Relaxed structures from a DFT study of Sb on P's site at the coherent twin boundary on (111) in InP (F-43m); a rotation twin

They can include metastable forms, forms that only their symmetry keeps from distorting, and reference structures, such as a clean host or a free molecule. Many lattices were held, and may come from another functional. Learned potentials proposed many of the starting structures, and made any amorphous part.

A periodic cell with the fault and a point defect at one site (120 In, 119 P and 1 Sb atoms), relaxed in r2SCAN:
240
Lattice="12.6145 -7.283 0 0 14.566 0 0 0 34.3467" pbc="T T T"
P 10.493 -3.632 2.539
P 6.325 3.651 2.538
P 2.102 10.903 2.539
P 6.303 -3.639 2.563
P 4.205 -0.001 2.551
P 8.405 0.002 2.563
P 2.102 3.642 2.552
P 10.516 3.643 2.563
P 0 7.277 2.563
P 4.205 7.278 2.563
P 8.414 7.285 2.563
P -0.001 14.565 2.55
In 8.406 -4.853 3.418
In 12.595 -4.845 3.377
In 6.303 -1.212 3.424
In 10.508 -1.213 3.418
In 4.225 2.439 3.377
In 8.413 2.43 3.418
In 2.103 6.064 3.423
In 6.312 6.07 3.418
In 10.516 6.071 3.423
In 0.001 9.705 3.418
In 4.204 9.706 3.418
In 2.102 13.329 3.377
P 12.588 -4.839 5.942
P 4.234 2.444 5.942
P 2.103 13.32 5.942
P 8.409 -4.851 5.993
P 6.302 -1.211 6.001
P 10.508 -1.215 5.992
P 8.413 2.432 5.992
P 2.103 6.062 6
P 6.313 6.069 5.992
P 10.518 6.072 6
P 0.004 9.707 5.992
P 4.202 9.706 5.992
In 2.104 1.214 6.669
In 10.512 -6.063 6.857
In 8.406 -2.425 6.861
In 12.61 -2.43 6.857
In 6.309 1.22 6.857
In 10.513 1.214 6.852
In 4.212 4.853 6.857
In 8.415 4.858 6.861
In 2.103 8.491 6.861
In 6.308 8.497 6.852
In 0.006 12.135 6.857
In 4.201 12.134 6.857
P 8.4 -2.421 9.443
P 12.585 -2.385 9.441
Sb 2.104 1.213 9.439
P 6.361 1.219 9.441
P 10.513 1.214 9.433
P 12.594 4.807 9.441
P 4.236 4.898 9.441
P 8.422 4.862 9.443
P 2.103 8.484 9.443
P 6.308 8.497 9.433
P 10.46 8.502 9.441
P 4.228 12.09 9.441
In 6.299 -1.208 10.303
In 10.486 -1.193 10.306
In 8.442 2.441 10.306
In 12.61 2.393 10.305
In 2.103 6.058 10.303
In 6.335 6.09 10.306
In 10.522 6.074 10.303
In 4.21 9.677 10.306
In 8.378 9.724 10.305
In 12.468 -4.77 10.368
In 4.353 2.513 10.369
In 2.103 13.181 10.369
P 8.405 -4.849 12.881
P 12.587 -4.838 12.928
P 6.308 -1.213 12.877
P 10.505 -1.211 12.882
P 4.235 2.445 12.929
P 8.417 2.434 12.882
P 2.104 6.069 12.877
P 6.317 6.072 12.882
P 10.514 6.07 12.877
P 0.003 9.703 12.881
P 4.204 9.703 12.882
P 2.104 13.32 12.929
In 4.21 -0.002 13.74
In 8.408 0.007 13.74
In 12.612 -0.005 13.739
In 2.103 3.647 13.74
In 10.52 3.642 13.74
In 4.21 7.277 13.739
In 8.414 7.29 13.74
In 12.612 7.281 13.738
In 6.301 10.924 13.739
In 10.488 -3.627 13.774
In 6.333 3.656 13.775
In 2.103 10.896 13.774
P 6.305 -3.64 16.314
P 10.501 -3.635 16.341
P 0 0 16.315
P 4.206 0 16.316
P 8.408 0.003 16.315
P 2.103 3.643 16.316
P 6.319 3.649 16.341
P 10.516 3.643 16.315
P 0 7.28 16.314
P 4.207 7.28 16.315
P 8.413 7.286 16.315
P 2.103 10.912 16.341
In 10.514 -6.069 17.176
In 4.205 -2.427 17.176
In 8.399 -2.421 17.184
In 2.103 1.214 17.171
In 6.307 1.214 17.177
In 10.513 1.214 17.171
In 0.001 4.855 17.176
In 4.205 4.855 17.177
In 8.422 4.862 17.184
In 2.103 8.484 17.184
In 6.308 8.497 17.171
In 0.001 12.14 17.176
P 2.103 1.214 19.746
P 10.512 1.214 19.745
P 6.308 8.497 19.745
P 10.512 -6.069 19.75
P 4.205 -2.427 19.75
P 8.406 -2.425 19.755
P 6.308 1.214 19.75
P 0 4.856 19.75
P 4.205 4.856 19.75
P 8.414 4.858 19.755
P 2.103 8.492 19.755
P 0 12.139 19.75
In 8.409 -4.855 20.604
In 2.103 -1.213 20.604
In 6.304 -1.212 20.61
In 10.512 -1.213 20.604
In 0 2.428 20.604
In 4.204 2.427 20.604
In 8.41 2.428 20.604
In 2.102 6.066 20.61
In 6.308 6.07 20.604
In 10.515 6.071 20.61
In 0 9.71 20.604
In 4.205 9.71 20.604
P 8.409 -4.855 23.177
P 2.102 -1.214 23.177
P 6.306 -1.214 23.182
P 10.511 -1.214 23.177
P 0 2.428 23.177
P 4.205 2.428 23.177
P 8.41 2.428 23.177
P 2.102 6.068 23.182
P 6.307 6.069 23.177
P 10.513 6.07 23.182
P 0 9.71 23.177
P 4.205 9.71 23.177
In 10.511 -3.642 24.037
In 0.001 0.001 24.039
In 4.203 0 24.038
In 8.41 0 24.038
In 12.613 0 24.038
In 2.102 3.64 24.038
In 6.307 3.641 24.038
In 10.512 3.641 24.038
In 4.205 7.283 24.038
In 8.409 7.283 24.038
In 2.102 10.924 24.037
In 6.306 10.923 24.038
P 10.511 -3.642 26.618
P 0 0 26.618
P 4.203 0 26.617
P 8.409 0 26.617
P 12.613 -0.001 26.617
P 2.102 3.639 26.617
P 6.307 3.641 26.618
P 10.512 3.64 26.617
P 4.205 7.282 26.617
P 8.409 7.283 26.617
P 2.102 10.923 26.618
P 6.306 10.924 26.617
In 8.408 -4.856 27.472
In 2.102 -1.215 27.473
In 6.306 -1.214 27.468
In 10.511 -1.214 27.472
In -0.001 2.427 27.473
In 4.205 2.428 27.473
In 8.41 2.427 27.472
In 2.102 6.068 27.468
In 6.307 6.069 27.473
In 10.512 6.069 27.469
In -0.001 9.71 27.472
In 4.204 9.71 27.472
P 8.407 -4.855 30.045
P 6.304 -1.213 30.04
P 10.51 -1.214 30.045
P -0.001 2.427 30.045
P 4.204 2.427 30.045
P 8.41 2.428 30.046
P 2.101 6.066 30.04
P 6.308 6.07 30.046
P 10.513 6.07 30.041
P -0.001 9.708 30.045
P 4.204 9.708 30.045
P 2.101 13.351 30.045
In 8.405 -2.426 30.897
In 12.613 -2.428 30.898
In 2.102 1.213 30.901
In 6.307 1.213 30.898
In 10.511 1.213 30.905
In 4.204 4.856 30.898
In 8.412 4.857 30.897
In 12.613 4.854 30.898
In 2.102 8.492 30.897
In 6.307 8.496 30.905
In 10.51 8.496 30.898
In 4.204 12.137 30.898
P 10.51 -6.069 33.471
P 8.4 -2.423 33.469
P 12.612 -2.428 33.471
P 2.102 1.213 33.474
P 6.308 1.214 33.471
P 10.511 1.213 33.48
P 4.205 4.856 33.471
P 8.417 4.859 33.47
P 2.102 8.486 33.469
P 6.307 8.496 33.48
P -0.001 12.136 33.471
P 4.204 12.136 33.471
In 10.503 -3.637 34.315
In 4.206 -0.002 34.326
In 8.408 0.001 34.335
In 2.102 3.643 34.326
In 6.315 3.646 34.315
In 10.514 3.641 34.335
In -0.001 7.28 34.335
In 4.205 7.28 34.335
In 8.411 7.284 34.335
In 12.612 7.281 34.324
In 2.102 10.914 34.315
In 6.304 10.925 34.335

A periodic cell with the fault and a point defect at one site (120 In, 119 P and 1 Sb atoms), relaxed in r2SCAN:
240
Lattice="12.6145 -7.283 0 0 14.566 0 0 0 34.3467" pbc="T T T"
P 4.206 -0.035 2.514
P 2.073 3.661 2.513
P 6.34 3.661 2.513
P 6.307 -3.64 2.56
P 10.515 -3.639 2.56
P 8.415 -0.001 2.564
P 10.513 3.644 2.56
P 0.001 7.282 2.56
P 4.206 7.289 2.564
P 8.412 7.283 2.56
P 12.612 7.282 2.563
P 2.106 10.926 2.56
In 4.207 2.429 3.224
In 8.411 -4.854 3.412
In 2.099 -1.211 3.42
In 6.313 -1.212 3.421
In 10.517 -1.214 3.427
In 0.001 2.424 3.42
In 8.413 2.425 3.421
In 2.107 6.074 3.421
In 6.306 6.074 3.421
In 10.51 6.068 3.427
In 0.002 9.712 3.412
In 4.207 9.716 3.428
P 8.411 -4.854 5.985
P 12.563 -4.854 5.998
P 6.334 -1.259 5.998
P 10.523 -1.218 6.003
Sb 4.206 2.429 5.985
P 8.464 2.429 5.998
P 2.077 6.115 5.998
P 6.335 6.116 5.998
P 10.504 6.065 6.003
P 0.002 9.712 5.985
P 4.206 9.722 6.003
P 2.078 13.307 5.998
In 4.206 -2.42 6.875
In 8.435 -2.449 6.866
In 1.957 1.13 6.922
In 6.456 1.13 6.922
In 10.546 1.206 6.866
In 12.593 4.834 6.866
In 0.008 4.853 6.875
In 8.405 4.853 6.875
In 4.207 5.027 6.923
In 2.096 8.529 6.866
In 6.317 8.53 6.866
In 10.482 8.489 6.866
P 8.416 -2.432 9.449
P 10.519 1.211 9.449
P 12.609 4.851 9.449
P 2.102 8.504 9.449
P 6.308 8.504 9.449
P 10.506 8.494 9.449
P 4.205 -2.422 9.456
P 2.076 1.198 9.49
P 6.335 1.198 9.49
P 0.005 4.853 9.456
P 4.205 4.886 9.49
P 8.405 4.853 9.456
In 8.41 -4.856 10.312
In 12.598 -4.854 10.327
In 6.315 -1.23 10.328
In 10.515 -1.216 10.308
In 4.205 2.427 10.273
In 8.427 2.428 10.328
In 2.093 6.083 10.328
In 6.317 6.083 10.328
In 10.509 6.067 10.307
In 0 9.711 10.312
In 4.205 9.714 10.307
In 2.095 13.336 10.327
P 8.41 -4.856 12.886
P 12.608 -4.853 12.897
P 6.308 -1.221 12.897
P 10.511 -1.214 12.883
P 4.205 2.427 12.858
P 8.416 2.43 12.897
P 2.097 6.073 12.897
P 6.313 6.073 12.897
P 10.513 6.069 12.882
P 0 9.71 12.886
P 4.205 9.709 12.883
P 2.102 13.344 12.897
In 10.507 -3.638 13.748
In 4.205 0.004 13.734
In 8.411 -0.001 13.744
In 12.608 0.002 13.749
In 2.107 3.638 13.734
In 6.303 3.638 13.734
In 10.517 3.645 13.748
In 4.204 7.284 13.744
In 8.415 7.285 13.748
In 12.613 7.282 13.742
In 2.103 10.917 13.748
In 6.306 10.917 13.749
P 10.51 -3.641 16.32
P -0.001 -0.001 16.316
P 4.204 0.001 16.31
P 8.409 -0.001 16.318
P 12.612 0 16.321
P 2.103 3.64 16.31
P 6.305 3.639 16.31
P 10.513 3.642 16.32
P 4.204 7.282 16.317
P 8.411 7.283 16.32
P 2.102 10.921 16.32
P 6.306 10.921 16.321
In 10.513 -6.07 17.175
In 4.204 -2.427 17.17
In 8.408 -2.428 17.175
In 2.102 1.213 17.17
In 6.305 1.213 17.17
In 10.509 1.213 17.176
In 0.001 4.853 17.17
In 4.204 4.853 17.17
In 8.407 4.853 17.169
In 2.102 8.494 17.175
In 6.306 8.494 17.175
In 0 12.138 17.175
P 10.512 -6.07 19.748
P 4.204 -2.428 19.743
P 8.408 -2.428 19.748
P 2.102 1.213 19.744
P 6.306 1.213 19.744
P 10.51 1.213 19.748
P 0 4.854 19.743
P 4.204 4.854 19.744
P 8.408 4.854 19.743
P 2.102 8.495 19.748
P 6.306 8.495 19.748
P 0 12.138 19.748
In 2.102 -1.214 20.601
In 6.305 -1.214 20.601
In 10.512 -1.216 20.601
In 0 2.427 20.601
In 4.204 2.427 20.601
In 8.408 2.427 20.601
In 2.101 6.067 20.601
In 6.306 6.067 20.601
In 10.51 6.067 20.601
In -0.001 9.71 20.602
In 4.204 9.711 20.601
In 8.409 9.709 20.602
P 8.409 -4.856 23.174
P 2.103 -1.215 23.173
P 6.305 -1.215 23.174
P 10.512 -1.215 23.174
P -0.001 2.428 23.173
P 4.204 2.427 23.174
P 8.408 2.428 23.174
P 2.101 6.068 23.174
P 6.307 6.068 23.174
P 10.51 6.068 23.173
P -0.001 9.71 23.174
P 4.204 9.711 23.174
In 6.306 -3.642 24.034
In 10.51 -3.642 24.034
In -0.001 0 24.03
In 4.204 0 24.035
In 8.408 0 24.03
In 2.102 3.641 24.035
In 6.306 3.641 24.035
In 10.511 3.641 24.034
In -0.001 7.283 24.034
In 4.204 7.282 24.03
In 8.409 7.283 24.034
In 2.101 10.923 24.034
P 6.307 -3.642 26.614
P 10.51 -3.641 26.614
P 0.002 0.001 26.609
P 4.204 0 26.614
P 8.407 0.001 26.609
P 12.613 0.001 26.614
P 2.102 3.642 26.614
P 6.307 3.642 26.614
P 10.513 3.642 26.614
P 4.204 7.281 26.609
P 8.41 7.284 26.614
P 2.102 10.924 26.614
In 8.409 -4.855 27.471
In 2.102 -1.214 27.466
In 6.307 -1.214 27.466
In 10.508 -1.212 27.464
In -0.001 2.428 27.466
In 4.205 2.428 27.47
In 8.41 2.428 27.466
In 2.102 6.07 27.466
In 6.307 6.07 27.466
In 10.515 6.072 27.464
In 0 9.711 27.471
In 4.204 9.707 27.464
P 8.41 -4.854 30.045
P 2.102 -1.214 30.039
P 6.307 -1.214 30.039
P 10.504 -1.208 30.036
P -0.001 2.429 30.039
P 4.205 2.429 30.043
P 8.411 2.429 30.039
P 2.102 6.071 30.039
P 6.308 6.071 30.039
P 10.52 6.075 30.036
P 0 9.711 30.045
P 4.205 9.702 30.036
In 10.513 -6.067 30.9
In 8.408 -2.426 30.901
In 12.607 -2.422 30.882
In 2.1 1.214 30.894
In 6.309 1.214 30.894
In 10.511 1.216 30.901
In 4.205 4.859 30.894
In 8.418 4.861 30.882
In 2.102 8.496 30.901
In 6.308 8.496 30.901
In 0.002 12.139 30.9
In 4.205 12.13 30.881
P 10.515 -6.065 33.476
P 8.408 -2.425 33.476
P 12.598 -2.416 33.451
P 2.102 1.215 33.467
P 6.309 1.215 33.467
P 10.511 1.217 33.476
P 4.206 4.858 33.467
P 8.429 4.867 33.452
P 2.103 8.495 33.476
P 6.309 8.495 33.476
P 0.004 12.14 33.476
P 4.206 12.119 33.451
In 6.307 -3.643 34.332
In 10.511 -3.638 34.332
In 0.002 0.002 34.332
In 4.206 -0.022 34.294
In 8.409 0.002 34.333
In 12.613 0.002 34.332
In 10.516 3.645 34.332
In 2.083 3.655 34.294
In 6.329 3.655 34.294
In 4.206 7.283 34.333
In 8.414 7.285 34.332
In 2.105 10.923 34.332

A periodic cell with the fault and a point defect at one site (120 In, 119 P and 1 Sb atoms), relaxed in r2SCAN:
240
Lattice="12.6145 -7.283 0 0 14.566 0 0 0 34.3467" pbc="T T T"
P 10.509 -3.639 2.557
P 0.002 0 2.559
P 4.206 0 2.56
P 8.41 -0.001 2.56
P 12.611 0.002 2.557
P 2.104 3.64 2.56
P 6.308 3.64 2.56
P 10.518 3.644 2.557
P 4.206 7.281 2.56
P 8.416 7.285 2.557
P 2.104 10.918 2.557
P 6.308 10.918 2.557
In 8.411 -4.856 3.42
In 12.611 -4.853 3.408
In 6.308 -1.221 3.408
In 10.512 -1.214 3.418
In 4.206 2.427 3.423
In 8.415 2.43 3.408
In 2.098 6.071 3.408
In 6.314 6.071 3.408
In 10.515 6.07 3.418
In 0.001 9.71 3.42
In 4.206 9.708 3.418
In 2.104 13.345 3.408
P 8.411 -4.856 5.994
P 12.605 -4.85 5.978
P 6.309 -1.227 5.979
P 10.512 -1.214 5.993
P 4.206 2.426 5.996
P 8.422 2.432 5.979
P 2.094 6.075 5.979
P 6.319 6.075 5.979
P 10.515 6.069 5.993
P 0.001 9.71 5.994
P 4.206 9.708 5.993
P 2.103 13.339 5.979
In 2.085 1.202 6.819
In 6.327 1.203 6.819
In 4.207 4.875 6.819
In 10.513 -6.07 6.856
In 4.207 -2.43 6.853
In 8.412 -2.429 6.856
In 10.515 1.213 6.855
In 0.001 4.855 6.853
In 8.412 4.855 6.853
In 2.104 8.497 6.856
In 6.309 8.497 6.856
In 0.001 12.137 6.856
P 10.514 -6.069 9.437
P 8.409 -2.428 9.437
P 12.612 -2.426 9.436
P 2.073 1.195 9.392
P 6.339 1.195 9.392
P 10.512 1.214 9.437
P 4.205 4.89 9.392
P 8.414 4.857 9.436
P 2.103 8.495 9.437
P 6.309 8.495 9.437
P 0.002 12.138 9.437
P 4.206 12.133 9.436
In 4.205 2.427 10.106
In 8.41 -4.856 10.29
In 2.107 -1.218 10.295
In 6.304 -1.218 10.296
In 10.509 -1.212 10.297
In 0 2.432 10.296
In 8.411 2.433 10.295
In 2.098 6.066 10.296
In 6.312 6.066 10.295
In 10.516 6.071 10.297
In 0.001 9.71 10.29
In 4.205 9.705 10.297
P 8.41 -4.855 12.864
P 12.562 -4.853 12.873
P 6.332 -1.26 12.873
P 10.503 -1.208 12.872
Sb 4.206 2.427 12.869
P 8.463 2.43 12.873
P 2.075 6.114 12.873
P 6.335 6.114 12.873
P 10.521 6.075 12.872
P 0 9.71 12.864
P 4.205 9.7 12.873
P 2.078 13.306 12.873
In 10.481 -3.63 13.737
In 0.006 0.004 13.738
In 8.403 0.004 13.738
In 12.588 0.021 13.737
In 10.544 3.654 13.737
In 4.205 7.276 13.739
In 8.436 7.304 13.737
In 2.097 10.891 13.737
In 6.313 10.891 13.737
In 4.204 -0.171 13.797
In 1.955 3.727 13.797
In 6.455 3.727 13.797
P 10.506 -3.636 16.315
P -0.001 0 16.312
P 8.41 0 16.312
P 12.606 0.002 16.315
P 10.517 3.648 16.314
P 4.205 7.284 16.312
P 8.417 7.285 16.314
P 2.104 10.917 16.315
P 6.305 10.917 16.315
P 4.205 -0.033 16.359
P 2.074 3.658 16.359
P 6.335 3.658 16.359
In 10.514 -6.063 17.173
In 8.403 -2.429 17.173
In 12.59 -2.414 17.207
In 2.099 1.212 17.171
In 6.31 1.212 17.171
In 10.509 1.221 17.173
In 4.204 4.859 17.171
In 8.433 4.869 17.207
In 2.098 8.492 17.173
In 6.311 8.492 17.173
In 0.006 12.138 17.172
In 4.204 12.111 17.207
P 10.514 -6.066 19.748
P 8.406 -2.427 19.748
P 2.102 1.214 19.748
P 6.307 1.214 19.748
P 10.509 1.217 19.748
P 4.205 4.856 19.748
P 2.101 8.494 19.748
P 6.308 8.494 19.748
P 0.003 12.139 19.748
P 12.603 -2.421 19.774
P 8.421 4.862 19.774
P 4.204 12.125 19.774
In 8.409 -4.855 20.604
In 2.102 -1.213 20.609
In 6.307 -1.213 20.609
In 10.5 -1.207 20.617
In 0 2.428 20.609
In 4.204 2.428 20.604
In 8.408 2.427 20.609
In 2.103 6.069 20.609
In 6.306 6.069 20.609
In 10.523 6.076 20.617
In -0.001 9.711 20.604
In 4.204 9.697 20.617
P 8.409 -4.855 23.178
P 2.101 -1.214 23.182
P 6.307 -1.214 23.182
P 10.507 -1.211 23.187
P -0.001 2.427 23.182
P 4.204 2.428 23.177
P 8.409 2.427 23.182
P 2.102 6.069 23.182
P 6.306 6.069 23.182
P 10.516 6.072 23.187
P 0 9.711 23.178
P 4.204 9.705 23.187
In 6.307 -3.642 24.04
In 10.511 -3.642 24.04
In 0.002 0.002 24.047
In 4.204 0 24.04
In 8.406 0.002 24.048
In 2.102 3.641 24.04
In 6.306 3.641 24.04
In 10.512 3.641 24.04
In -0.001 7.283 24.04
In 4.204 7.279 24.048
In 8.409 7.283 24.04
In 2.101 10.924 24.04
P 6.307 -3.642 26.62
P 10.512 -3.642 26.62
P 0.001 0 26.626
P 4.205 0 26.62
P 8.408 0 26.626
P 2.103 3.641 26.62
P 6.307 3.641 26.62
P 10.512 3.641 26.62
P 0 7.283 26.62
P 4.205 7.282 26.626
P 8.409 7.283 26.62
P 2.102 10.924 26.621
In 8.41 -4.855 27.475
In 2.104 -1.214 27.476
In 6.306 -1.214 27.476
In 10.513 -1.214 27.475
In 0 2.429 27.476
In 4.205 2.428 27.475
In 8.409 2.429 27.476
In 2.101 6.068 27.476
In 6.308 6.068 27.476
In 10.512 6.069 27.475
In 0 9.71 27.475
In 4.205 9.711 27.475
P 8.41 -4.856 30.048
P 2.104 -1.214 30.049
P 6.306 -1.214 30.049
P 10.513 -1.214 30.048
P 0.001 2.428 30.049
P 4.205 2.427 30.048
P 8.409 2.428 30.049
P 2.102 6.068 30.049
P 6.308 6.068 30.049
P 10.512 6.069 30.048
P 0 9.71 30.048
P 4.205 9.711 30.048
In 10.513 -6.069 30.902
In 4.205 -2.428 30.906
In 8.41 -2.428 30.902
In 2.103 1.214 30.904
In 6.307 1.213 30.904
In 10.512 1.214 30.902
In 0 4.855 30.906
In 4.205 4.855 30.904
In 8.41 4.855 30.906
In 2.103 8.496 30.902
In 6.307 8.496 30.902
In 0.001 12.138 30.902
P 10.514 -6.068 33.475
P 4.205 -2.428 33.479
P 8.409 -2.428 33.476
P 2.103 1.213 33.477
P 6.308 1.213 33.477
P 10.511 1.214 33.476
P 0.001 4.855 33.479
P 4.205 4.855 33.477
P 8.411 4.855 33.479
P 2.103 8.494 33.475
P 6.309 8.494 33.475
P 0.003 12.138 33.475
In 10.511 -3.641 34.331
In 0.001 -0.001 34.332
In 4.206 0 34.334
In 8.411 -0.001 34.333
In 12.613 0.001 34.331
In 2.104 3.641 34.334
In 6.308 3.641 34.333
In 10.515 3.642 34.331
In 4.206 7.283 34.333
In 8.413 7.284 34.331
In 2.103 10.921 34.331
In 6.308 10.921 34.331

A periodic cell with the fault and a point defect at one site (120 In, 119 P and 1 Sb atoms), relaxed in r2SCAN:
240
Lattice="12.6145 -7.283 0 0 14.566 0 0 0 34.3467" pbc="T T T"
P 6.317 -3.646 2.567
P 10.487 -3.595 2.566
Sb 0.002 0.002 2.562
P 4.259 -0.001 2.566
P 8.41 0 2.557
P 6.299 3.637 2.566
P 10.485 3.596 2.566
P 2.129 3.689 2.566
P 0.001 7.293 2.567
P 4.205 7.284 2.556
P 8.357 7.282 2.566
P 2.13 10.88 2.566
In 8.415 -4.858 3.433
In 6.339 -1.225 3.43
In 10.507 -1.181 3.43
In 4.2 2.425 3.433
In 8.385 2.407 3.43
In 2.109 6.102 3.43
In 6.276 6.058 3.43
In 0.001 9.717 3.433
In 4.231 9.69 3.43
In 2.252 -1.299 3.489
In 0.001 2.601 3.488
In 10.365 5.985 3.488
P 8.409 -4.854 6.006
P 2.132 -1.23 6.05
P 6.313 -1.219 6.007
P 10.515 -1.206 6.007
P 4.206 2.428 6.006
P 8.402 2.426 6.007
P 0 2.461 6.049
P 2.1 6.077 6.007
P 6.302 6.063 6.006
P 10.483 6.052 6.049
P 0 9.709 6.006
P 4.213 9.709 6.006
In 10.509 -6.067 6.865
In 4.229 -2.441 6.903
In 8.417 -2.425 6.87
In 2.106 1.216 6.866
In 6.306 1.207 6.87
In 10.507 1.219 6.87
In 8.386 4.842 6.903
In 0 4.883 6.903
In 4.198 4.858 6.87
In 2.108 8.502 6.87
In 6.309 8.49 6.87
In 0 12.135 6.865
P 10.513 -6.07 9.448
P 2.101 1.213 9.448
P 0 12.139 9.448
P 4.215 -2.434 9.477
P 8.414 -2.428 9.452
P 6.305 1.21 9.452
P 10.51 1.217 9.452
P 8.4 4.849 9.477
P 0 4.867 9.477
P 4.2 4.854 9.452
P 2.104 8.5 9.452
P 6.31 8.493 9.451
In 8.412 -4.857 10.306
In 2.103 -1.215 10.304
In 6.316 -1.214 10.316
In 10.508 -1.207 10.316
In 0 2.428 10.305
In 4.202 2.426 10.307
In 8.405 2.42 10.317
In 2.107 6.076 10.317
In 6.298 6.069 10.317
In 10.511 6.068 10.304
In 0 9.713 10.306
In 4.209 9.703 10.316
P 8.41 -4.856 12.88
P 2.102 -1.214 12.879
P 6.31 -1.213 12.888
P 10.51 -1.212 12.888
P 0 2.427 12.879
P 4.205 2.427 12.88
P 8.41 2.424 12.888
P 2.105 6.071 12.888
P 6.305 6.07 12.888
P 10.513 6.069 12.879
P 0 9.71 12.88
P 4.205 9.707 12.888
In 6.308 -3.643 13.739
In 10.513 -3.643 13.736
In 0 -0.001 13.736
In 4.204 -0.001 13.736
In 8.41 -0.001 13.749
In 2.102 3.64 13.736
In 6.306 3.64 13.739
In 10.513 3.642 13.737
In 0 7.284 13.739
In 4.205 7.282 13.749
In 8.411 7.282 13.737
In 2.102 10.925 13.736
P 6.308 -3.642 16.312
P 10.512 -3.643 16.31
P 0 0 16.31
P 4.204 -0.001 16.31
P 8.41 -0.001 16.32
P 2.102 3.64 16.31
P 6.307 3.641 16.312
P 10.513 3.641 16.311
P 0 7.283 16.312
P 4.205 7.282 16.32
P 8.41 7.282 16.311
P 2.102 10.924 16.31
In 10.513 -6.07 17.167
In 4.205 -2.428 17.167
In 8.41 -2.43 17.169
In 2.102 1.213 17.167
In 6.305 1.214 17.169
In 10.513 1.215 17.169
In 0 4.854 17.167
In 4.204 4.853 17.169
In 8.41 4.855 17.167
In 2.101 8.498 17.169
In 6.309 8.497 17.169
In 0 12.138 17.167
P 10.512 -6.069 19.741
P 4.205 -2.428 19.741
P 8.41 -2.429 19.742
P 2.103 1.214 19.741
P 6.306 1.214 19.742
P 10.513 1.214 19.742
P 0 4.855 19.741
P 4.205 4.854 19.742
P 8.41 4.855 19.741
P 2.102 8.497 19.742
P 6.308 8.497 19.742
P 0 12.138 19.741
In 8.41 -4.856 20.599
In 2.102 -1.214 20.597
In 6.307 -1.214 20.595
In 10.511 -1.214 20.596
In 0 2.427 20.597
In 4.204 2.427 20.599
In 8.41 2.427 20.595
In 2.103 6.069 20.596
In 6.307 6.069 20.595
In 10.512 6.069 20.597
In 0 9.711 20.599
In 4.204 9.71 20.595
P 8.409 -4.854 23.171
P 2.103 -1.213 23.169
P 6.308 -1.212 23.168
P 10.511 -1.213 23.168
P 0 2.428 23.169
P 4.206 2.429 23.171
P 8.411 2.427 23.168
P 2.104 6.069 23.168
P 6.307 6.071 23.168
P 10.512 6.07 23.169
P 0 9.71 23.171
P 4.204 9.71 23.168
In 6.304 -3.639 24.026
In 10.512 -3.64 24.029
In 0 0 24.03
In 4.205 0 24.029
In 8.41 0 24.032
In 2.102 3.643 24.029
In 6.31 3.644 24.026
In 10.511 3.642 24.029
In 0 7.28 24.026
In 4.205 7.283 24.032
In 8.409 7.283 24.029
In 2.103 10.925 24.029
P 6.3 -3.636 26.605
P 10.511 -3.64 26.608
P 0.001 0.001 26.61
P 4.207 0.002 26.608
P 8.41 0.001 26.613
P 2.104 3.643 26.608
P 6.316 3.647 26.605
P 10.513 3.641 26.608
P 0.001 7.275 26.605
P 4.205 7.284 26.612
P 8.409 7.285 26.608
P 2.103 10.924 26.608
In 8.402 -4.85 27.45
In 2.105 -1.214 27.461
In 6.307 -1.211 27.468
In 10.512 -1.214 27.468
In 0.001 2.431 27.462
In 4.214 2.433 27.45
In 8.412 2.429 27.468
In 2.104 6.069 27.468
In 6.309 6.072 27.468
In 10.511 6.069 27.461
In 0.001 9.702 27.45
In 4.204 9.711 27.468
P 8.393 -4.844 30.019
P 2.104 -1.213 30.034
P 6.306 -1.21 30.042
P 10.512 -1.216 30.042
P 0.001 2.43 30.034
P 4.223 2.439 30.02
P 8.414 2.429 30.042
P 2.104 6.067 30.042
P 6.31 6.073 30.042
P 10.512 6.07 30.034
P 0.001 9.692 30.019
P 4.202 9.712 30.042
In 10.493 -6.056 30.862
In 4.204 -2.425 30.898
In 8.407 -2.425 30.899
In 2.123 1.227 30.862
In 6.311 1.217 30.899
In 10.514 1.212 30.899
In 0.001 4.854 30.898
In 4.209 4.858 30.899
In 8.413 4.858 30.898
In 2.103 8.495 30.899
In 6.306 8.5 30.899
In 0.001 12.116 30.862
P 10.483 -6.051 33.429
P 2.133 1.232 33.429
P 0.001 12.104 33.429
P 4.209 -2.428 33.475
P 8.411 -2.428 33.474
P 6.307 1.215 33.474
P 10.513 1.215 33.474
P 0.001 4.86 33.475
P 4.206 4.855 33.474
P 8.408 4.855 33.476
P 2.102 8.498 33.474
P 6.309 8.498 33.474
In 0.001 0 34.145
In 6.311 -3.642 34.337
In 10.517 -3.638 34.334
In 4.207 -0.004 34.334
In 8.411 0 34.328
In 2.1 3.645 34.334
In 6.305 3.641 34.337
In 10.508 3.644 34.335
In 0.001 7.287 34.338
In 4.206 7.284 34.328
In 8.41 7.28 34.335
In 2.108 10.927 34.334
